Relaxed structures: Cmcm ZrSi2(010) on F-43m ZnS(100)

2 cells of ZrSi2(010) on 2 of ZnS(100), with [10-1] along [001]; the film is strained by +3.6% and +3.1% in the plane and −2.2% along its normal. The learned potential PET-MAD placed the film on the substrate, for up to three pairs of terminations. DFT then relaxed up to 6 Å on each side of the interface, with the rest of the substrate held and the rest of the film rigid, and the same atoms of each slab alone.

The interface (14 S, 16 Si, 14 Zn and 8 Zr atoms), relaxed in r2SCAN+rVV10:
52
Lattice="3.7975 3.7975 0 -3.7975 3.7975 0 0 0 44.8" pbc="T T F"
Zn 1.893 1.901 6.798
S -0.215 1.901 6.998
S 0.205 5.699 6.994
Zn -0.002 0.001 8.385
Zn -0.002 3.801 8.384
S -1.901 3.815 9.736
S 1.896 3.783 9.735
Zn -1.898 1.899 11.075
Zn 1.899 1.901 11.096
S 0 1.899 12.418
S 0 5.696 12.418
Zn 0 0 13.761
Zn 0 3.797 13.761
S -1.899 3.798 15.104
S 1.899 3.797 15.104
Zn -1.899 1.899 16.446
Zn 1.899 1.899 16.446
S 0 1.899 17.789
S 0 5.696 17.789
Zn 0 0 19.134
Zn 0.001 3.798 19.118
S -1.886 3.799 20.465
S 1.887 3.799 20.467
Zn -1.897 1.901 21.81
Zn -1.897 5.696 21.81
S 0.001 1.723 23.153
S 0.001 5.876 23.153
Zn 0.013 3.8 23.997
Zr -0.002 1.816 25.866
Zr -0.002 5.785 25.866
Si -1.83 3.801 26.301
Si 1.825 3.801 26.293
Si -1.9 1.902 27.947
Si 1.898 1.904 27.947
Zr 0 0.005 28.734
Zr -0.002 3.803 28.744
Si -0.004 1.905 30.837
Si -1.898 3.801 30.843
Si 1.899 3.801 30.843
Si -0.004 5.702 30.837
Zr -1.901 1.903 32.944
Zr 1.896 1.903 32.944
Si -0.001 0.004 33.704
Si -0.001 3.801 33.704
Si -0.003 1.9 35.243
Si -0.003 5.697 35.243
Zr -1.904 3.798 35.934
Zr 1.893 3.798 35.934
Si -1.899 1.906 38.06
Si 1.899 1.906 38.06
Si -0.008 3.79 38.062
Si 3.789 3.79 38.062

The strained slab of Cmcm ZrSi2(010) alone (16 Si and 8 Zr atoms), relaxed in r2SCAN+rVV10:
24
Lattice="3.7975 3.7975 0 -3.7975 3.7975 0 0 0 25.6" pbc="T T F"
Si -1.898 3.81 6.21
Zr 0 1.91 6.663
Zr 0.001 5.708 6.663
Si 1.899 3.809 7.279
Si -1.899 2.013 8.655
Si -1.899 5.602 8.654
Zr 0.06 3.808 9.553
Zr 3.737 3.808 9.552
Si -0.003 1.91 11.646
Si -0.003 5.708 11.646
Si -1.897 3.806 11.653
Si 1.9 3.806 11.653
Zr -1.9 1.908 13.754
Zr 1.897 1.908 13.754
Si 0 0.009 14.514
Si 0 3.806 14.514
Si -0.002 1.905 16.052
Si -0.002 5.703 16.052
Zr -1.903 3.803 16.744
Zr 1.894 3.803 16.744
Si -1.898 1.912 18.87
Si 1.9 1.911 18.87
Si -0.007 3.796 18.872
Si 3.79 3.796 18.872

The interface (14 S, 16 Si, 14 Zn and 8 Zr atoms), relaxed in r2SCAN+rVV10:
52
Lattice="3.7975 3.7975 0 -3.7975 3.7975 0 0 0 44.8" pbc="T T F"
Zn 1.893 1.901 6.876
S -0.215 1.901 7.076
S 0.205 5.699 7.072
Zn -0.002 0.001 8.463
Zn -0.002 3.801 8.463
S -1.901 3.815 9.815
S 1.896 3.783 9.813
Zn -1.898 1.899 11.153
Zn 1.899 1.901 11.174
S 0 1.899 12.496
S 0 5.696 12.496
Zn 0 0 13.839
Zn 0 3.797 13.839
S -1.899 3.798 15.182
S 1.899 3.797 15.182
Zn -1.899 1.899 16.524
Zn 1.899 1.899 16.524
S 0 1.899 17.867
S 0 5.696 17.867
Zn -3.795 3.798 19.217
Zn 0.004 3.798 19.201
S -1.882 3.797 20.552
S 1.889 3.798 20.554
Zn -1.892 1.9 21.907
Zn -1.892 5.695 21.907
S 0.007 1.702 23.241
S 0.007 5.894 23.241
Zn 0.014 3.799 23.99
Si -1.889 3.799 25.747
Si 1.908 3.799 25.766
Zr 0.013 1.865 26.057
Zr 0.013 5.733 26.057
Si -1.878 1.904 28.177
Si -3.765 3.801 28.207
Si 0.034 3.8 28.153
Si -1.878 5.702 28.177
Zr -1.869 3.802 30.319
Zr 1.929 3.802 30.319
Si 0.031 1.903 31.079
Si 0.031 5.701 31.079
Si -3.765 3.803 32.594
Si 0.033 3.803 32.594
Zr -1.867 1.906 33.357
Zr -1.867 5.703 33.357
Si 0.035 1.907 35.5
Si -1.868 3.804 35.492
Si 1.929 3.804 35.492
Si 0.035 5.704 35.5
Zr -3.767 3.8 37.588
Zr 0.03 3.8 37.588
Si -1.868 1.9 38.012
Si -1.868 5.698 38.012

The strained slab of Cmcm ZrSi2(010) alone (16 Si and 8 Zr atoms), relaxed in r2SCAN+rVV10:
24
Lattice="3.7975 3.7975 0 -3.7975 3.7975 0 0 0 25.6" pbc="T T F"
Si -1.841 3.804 6.639
Si 1.953 3.804 6.639
Zr 0.057 1.904 7.07
Zr 0.056 5.704 7.07
Si -1.843 1.906 9.162
Si -3.74 3.805 9.161
Si 0.058 3.805 9.159
Si -1.842 5.704 9.162
Zr -1.842 3.805 11.286
Zr 1.956 3.805 11.286
Si 0.058 1.906 12.045
Si 0.058 5.704 12.045
Si -3.738 3.805 13.56
Si 0.06 3.805 13.56
Zr -1.841 1.908 14.323
Zr -1.841 5.706 14.323
Si 0.062 1.909 16.466
Si -1.841 3.807 16.459
Si 1.956 3.807 16.459
Si 0.062 5.707 16.466
Zr -3.74 3.803 18.554
Zr 0.057 3.803 18.554
Si -1.841 1.903 18.978
Si -1.841 5.7 18.978

The interface (14 S, 16 Si, 14 Zn and 8 Zr atoms), relaxed in r2SCAN+rVV10:
52
Lattice="3.7975 3.7975 0 -3.7975 3.7975 0 0 0 46.08" pbc="T T F"
S -0.004 1.899 6.889
Zn -0.004 0.452 8.498
Zn -0.002 3.349 8.496
S -1.901 3.801 9.76
S 1.893 3.801 9.761
Zn -1.876 5.699 11.114
Zn 1.87 5.699 11.116
S -0.003 1.899 12.442
S -0.003 5.697 12.471
Zn 0 0 13.797
Zn 0 3.797 13.797
S -1.899 3.798 15.139
S 1.899 3.797 15.139
Zn -1.899 1.899 16.482
Zn 1.899 1.899 16.482
S 0 1.899 17.825
S 0 5.696 17.825
Zn 0 0 19.167
Zn 0 3.797 19.167
S -1.898 3.798 20.465
S 1.899 3.797 20.535
Zn -1.897 1.958 21.837
Zn -1.897 5.637 21.84
S 0 1.9 23.171
S 0.003 5.697 23.171
Zn 0.482 3.798 24.538
Zn 3.325 3.798 24.535
S -1.895 3.811 25.239
Zr -1.893 1.921 26.96
Zr 1.906 1.914 26.959
Si 0.048 3.815 27.654
Si 3.763 3.816 27.653
Si -1.892 3.817 29.162
Si 1.906 3.816 29.237
Zr 0.007 1.918 29.971
Zr 0.007 5.715 29.971
Si 0.005 0.021 32.072
Si -1.89 1.915 32.065
Si 1.907 1.915 32.065
Si 0.005 3.818 32.072
Zr -1.893 3.815 34.173
Zr 1.905 3.815 34.173
Si 0.006 1.918 34.932
Si 0.006 5.715 34.932
Si -1.895 1.916 36.471
Si 1.902 1.915 36.471
Zr 0.003 0.014 37.163
Zr 0.003 3.812 37.163
Si -0.005 1.911 39.291
Si -1.889 3.818 39.289
Si 1.909 3.818 39.289
Si -0.005 5.708 39.291
